Relaxed structures: P63/mmc Ho(0001) on Fm-3m TaN(100)

7 cells of Ho(0001) on 8 of TaN(100), with [1-100] along [011]; the film is strained by −0.3% and −1.3% in the plane and +0.7% along its normal. The learned potential PET-MAD placed the film on the substrate, for up to three pairs of terminations. DFT then relaxed up to 6 Å on each side of the interface, with the rest of the substrate held and the rest of the film rigid, and the same atoms of each slab alone.

The interface (Ho35N48Ta48), relaxed in r2SCAN+rVV10:
131
Lattice="-6.2063 0 0 -3.1032 -12.4126 0 0 0 40.32" pbc="T T F"
N -6.484 -9.41 7.453
N -3.381 -9.41 7.453
N -6.484 -6.307 7.453
N -3.381 -6.307 7.453
N -6.484 -3.204 7.453
N -3.381 -3.204 7.453
N -3.381 -0.101 7.453
N -0.277 -0.101 7.453
Ta -8.037 -10.965 7.814
Ta -4.934 -10.965 7.814
Ta -8.037 -7.862 7.814
Ta -4.934 -7.862 7.814
Ta -4.934 -4.759 7.814
Ta -1.831 -4.759 7.814
Ta -4.934 -1.655 7.814
Ta -1.831 -1.655 7.814
Ta -6.444 -9.388 9.74
Ta -3.341 -9.388 9.74
Ta -6.444 -6.285 9.74
Ta -3.341 -6.285 9.74
Ta -6.444 -3.182 9.74
Ta -3.341 -3.182 9.74
Ta -3.341 -0.079 9.74
Ta -0.238 -0.079 9.74
N -7.995 -10.936 9.991
N -4.892 -10.936 9.991
N -7.995 -7.833 9.991
N -4.892 -7.833 9.991
N -4.892 -4.73 9.991
N -1.789 -4.73 9.991
N -4.892 -1.627 9.991
N -1.789 -1.627 9.991
N -6.507 -9.402 11.994
N -3.404 -9.402 11.994
N -6.507 -6.299 11.994
N -3.404 -6.299 11.994
N -6.507 -3.196 11.994
N -3.404 -3.196 11.994
N -3.404 -0.093 11.994
N -0.301 -0.093 11.994
Ta -8.05 -10.951 12.206
Ta -4.947 -10.951 12.206
Ta -8.05 -7.848 12.206
Ta -4.947 -7.848 12.206
Ta -4.947 -4.744 12.206
Ta -1.844 -4.744 12.206
Ta -4.947 -1.641 12.206
Ta -1.844 -1.641 12.206
Ta -3.244 -9.489 14.2
Ta -6.342 -9.286 14.19
Ta -6.308 -6.355 14.207
Ta -3.436 -6.22 14.199
Ta -6.641 -3.177 14.206
Ta -3.245 -3.176 14.219
Ta -3.447 -0.136 14.2
Ta -0.114 -0.012 14.211
N -4.908 -10.985 14.413
N -7.851 -10.874 14.442
N -8.01 -7.797 14.405
N -1.763 -4.867 14.414
N -4.933 -4.605 14.412
N -4.936 -1.749 14.438
N -1.769 -1.485 14.444
N -4.744 -7.897 14.492
N -6.44 -9.328 16.427
N -6.335 -6.285 16.434
N -3.418 -6.206 16.443
N -6.601 -3.2 16.444
N -3.43 -0.178 16.445
N -3.277 -9.491 16.461
N -3.221 -3.202 16.474
N -0.143 -0.019 16.484
Ta -4.967 -11.003 16.631
Ta -8.013 -7.751 16.626
Ta -1.772 -4.884 16.646
Ta -4.931 -4.587 16.632
Ta -7.842 -10.933 16.665
Ta -4.795 -7.875 16.665
Ta -4.941 -1.767 16.664
Ta -1.774 -1.54 16.66
Ta -6.297 -9.282 18.64
Ta -6.333 -6.4 18.634
N -7.954 -10.859 18.749
Ta -3.396 -9.249 18.663
Ta -3.417 -6.403 18.662
N -1.777 -4.817 18.747
Ta -6.389 -3.161 18.684
Ta -3.422 -3.105 18.679
Ta -0.334 -0.183 18.697
Ta -3.196 -0.061 18.694
N -4.783 -10.887 18.842
N -4.857 -4.752 18.82
N -7.958 -7.856 18.934
N -1.799 -1.756 18.897
N -4.859 -1.498 18.866
N -4.859 -7.839 19.188
Ho -7.916 -10.205 21.035
Ho -1.744 -5.427 21.039
Ho -4.818 -11.142 21.212
Ho -4.86 -4.498 21.174
Ho -1.757 -2.08 21.241
Ho -4.846 -1.149 21.212
Ho -4.997 -7.803 21.463
Ho -2.832 -7.819 24.061
Ho -2.964 -11.422 24.192
Ho -6.029 -9.6 24.244
Ho -2.984 -4.209 24.176
Ho -6.077 -2.561 24.215
Ho -2.971 -0.657 24.219
Ho -6.032 -6.025 24.253
Ho -4.96 -11.358 26.964
Ho -8.063 -9.585 26.964
Ho -4.96 -7.812 26.964
Ho -1.857 -6.039 26.964
Ho -4.96 -4.265 26.964
Ho -1.857 -2.492 26.964
Ho -4.96 -0.719 26.964
Ho -2.898 -11.36 29.858
Ho -6.001 -9.586 29.858
Ho -2.898 -7.813 29.858
Ho -6.001 -6.04 29.858
Ho -2.898 -4.267 29.858
Ho -6.001 -2.493 29.858
Ho -2.898 -0.72 29.858
Ho -4.952 -11.372 32.636
Ho -8.055 -9.598 32.636
Ho -4.952 -7.825 32.636
Ho -1.849 -6.052 32.636
Ho -4.952 -4.279 32.636
Ho -1.849 -2.505 32.636
Ho -4.952 -0.732 32.636

The strained slab of P63/mmc Ho(0001) alone (Ho35), relaxed in r2SCAN+rVV10:
35
Lattice="-6.2063 0 0 -3.1032 -12.4126 0 0 0 25.6" pbc="T T F"
Ho -5.074 -11.367 7.286
Ho -8.178 -9.594 7.287
Ho -5.075 -7.821 7.287
Ho -1.971 -6.048 7.287
Ho -5.075 -4.275 7.288
Ho -1.971 -2.501 7.285
Ho -5.074 -0.728 7.29
Ho -3.027 -11.372 10.009
Ho -6.13 -9.598 10.008
Ho -3.027 -7.825 10.008
Ho -6.13 -6.052 10.009
Ho -3.027 -4.279 10.008
Ho -6.13 -2.505 10.009
Ho -3.027 -0.732 10.008
Ho -5.086 -11.372 12.807
Ho -8.19 -9.599 12.807
Ho -5.086 -7.825 12.807
Ho -1.983 -6.052 12.807
Ho -5.086 -4.279 12.807
Ho -1.983 -2.506 12.807
Ho -5.086 -0.732 12.807
Ho -3.024 -11.373 15.701
Ho -6.127 -9.6 15.701
Ho -3.024 -7.827 15.701
Ho -6.127 -6.053 15.701
Ho -3.024 -4.28 15.701
Ho -6.127 -2.507 15.701
Ho -3.024 -0.734 15.701
Ho -5.079 -11.385 18.478
Ho -8.182 -9.612 18.478
Ho -5.078 -7.839 18.478
Ho -1.975 -6.066 18.478
Ho -5.079 -4.292 18.478
Ho -1.975 -2.519 18.478
Ho -5.079 -0.746 18.478
